Relaxed crystal structures

Ag2BeSiSe4 (I-4), relaxed in r2SCAN+rVV10:
{"group": "I-4", "cell": {"a": 5.883, "c": 10.173}, "sites": [["Ag", "2a", 0, 0, 0], ["Ag", "2c", 0, 0.5, 0.25], ["Be", "2d", 0, 0.5, 0.75], ["Si", "2b", 0, 0, 0.5], ["Se", "8g", 0.3045, 0.2479, 0.1284]]}

Ag2ZnSiS4 (I-42m), relaxed in r2SCAN+rVV10:
{"group": "I-42m", "cell": {"a": 5.224, "c": 11.995}, "sites": [["Zn", "2a", 0, 0, 0], ["Si", "2b", 0, 0, 0.5], ["Ag", "4d", 0, 0.5, 0.25], ["S", "8i", 0.2672, 0.2672, 0.106]]}

Ag2BeSiSe4 (Pc), relaxed in r2SCAN+rVV10:
{"group": "Pn", "cell": {"a": 8.184, "b": 6.608, "c": 6.548, "beta": 89.93}, "sites": [["Si", "2a", 0.126, 0.8159, 0], ["Be", "2a", 0.3743, 0.3134, 0.0001], ["Ag", "2a", 0.1279, 0.1587, 0.5074], ["Ag", "2a", 0.3756, 0.6718, 0.5109], ["Se", "2a", 0.1503, 0.1485, 0.9054], ["Se", "2a", 0.3557, 0.641, 0.9067], ["Se", "2a", 0.1005, 0.793, 0.3484], ["Se", "2a", 0.3984, 0.3059, 0.3439]]}

Ag2BeSiSe2S2 (Pc), relaxed in r2SCAN+rVV10:
{"group": "Pn", "cell": {"a": 8.025, "b": 6.323, "c": 6.442, "beta": 89.9}, "sites": [["Si", "2a", 0.13, 0.819, 0], ["Be", "2a", 0.3662, 0.319, -0.0036], ["Ag", "2a", 0.1148, 0.175, 0.5228], ["Ag", "2a", 0.3876, 0.6868, 0.5259], ["S", "2a", 0.1562, 0.1443, 0.9091], ["S", "2a", 0.3463, 0.6419, 0.9097], ["Se", "2a", 0.1018, 0.7925, 0.3516], ["Se", "2a", 0.3964, 0.3064, 0.3462]]}

Ag2BeSiSe2S2 (Pc), relaxed in r2SCAN+rVV10:
{"group": "Pn", "cell": {"a": 7.974, "b": 6.527, "c": 6.319, "beta": 89.95}, "sites": [["Si", "2a", 0.122, 0.8122, 0], ["Be", "2a", 0.3826, 0.3074, 0.0027], ["Ag", "2a", 0.1422, 0.1468, 0.4942], ["Ag", "2a", 0.3613, 0.6588, 0.496], ["Se", "2a", 0.1476, 0.1488, 0.9063], ["Se", "2a", 0.3597, 0.6401, 0.9065], ["S", "2a", 0.0951, 0.7924, 0.3385], ["S", "2a", 0.4064, 0.3015, 0.3387]]}

Ag2BeSiSeS3 (Pc), relaxed in r2SCAN+rVV10:
{"group": "Pn", "cell": {"a": 7.887, "b": 6.392, "c": 6.271, "beta": 90.02}, "sites": [["Si", "2a", 0.127, 0.8049, 0], ["Be", "2a", 0.3832, 0.3224, 0.0013], ["Ag", "2a", 0.1329, 0.1577, 0.4874], ["Ag", "2a", 0.3649, 0.6685, 0.5159], ["Se", "2a", 0.1509, 0.1478, 0.9035], ["S", "2a", 0.3529, 0.6404, 0.9122], ["S", "2a", 0.0973, 0.7881, 0.3399], ["S", "2a", 0.4078, 0.3093, 0.3397]]}

AgAlSiSe4 (I-4), relaxed in r2SCAN+rVV10:
{"group": "I-4", "cell": {"a": 5.919, "c": 9.971}, "sites": [["Ag", "2a", 0, 0, 0], ["Al", "2b", 0, 0, 0.5], ["Si", "2c", 0, 0.5, 0.25], ["Se", "8g", 0.2554, 0.278, 0.1395]]}

Ag2BeSiSe2S2 (C2), relaxed in r2SCAN+rVV10:
{"group": "I2", "cell": {"a": 5.886, "b": 9.858, "c": 5.606, "beta": 90.1}, "sites": [["Ag", "2a", 0, 0.988, 0], ["Ag", "2b", 0.5, 0.2805, 0], ["Be", "2b", 0.5, 0.7656, 0], ["Si", "2a", 0, 0.5062, 0], ["Se", "4c", 0.247, 0.1374, 0.2969], ["S", "4c", 0.6804, 0.882, 0.2506]]}

Ag2BeSiSe2S2 (P1), relaxed in r2SCAN+rVV10:
{"group": "P1", "cell": {"a": 5.748, "b": 5.754, "c": 6.306, "alpha": 63.79, "beta": 116.18, "gamma": 89.93}, "sites": [["Ag", "1a", 0.2685, 0.271, 0.502], ["Ag", "1a", 0.986, 0, 0], ["Be", "1a", 0.7231, 0.7705, 0.4991], ["Si", "1a", 0.4885, 0.5311, 0], ["Se", "1a", 0.1043, 0.4541, 0.7434], ["Se", "1a", 0.8144, 0.145, 0.2628], ["S", "1a", 0.4242, 0.6545, 0.2486], ["S", "1a", 0.6074, 0.8356, 0.7455]]}
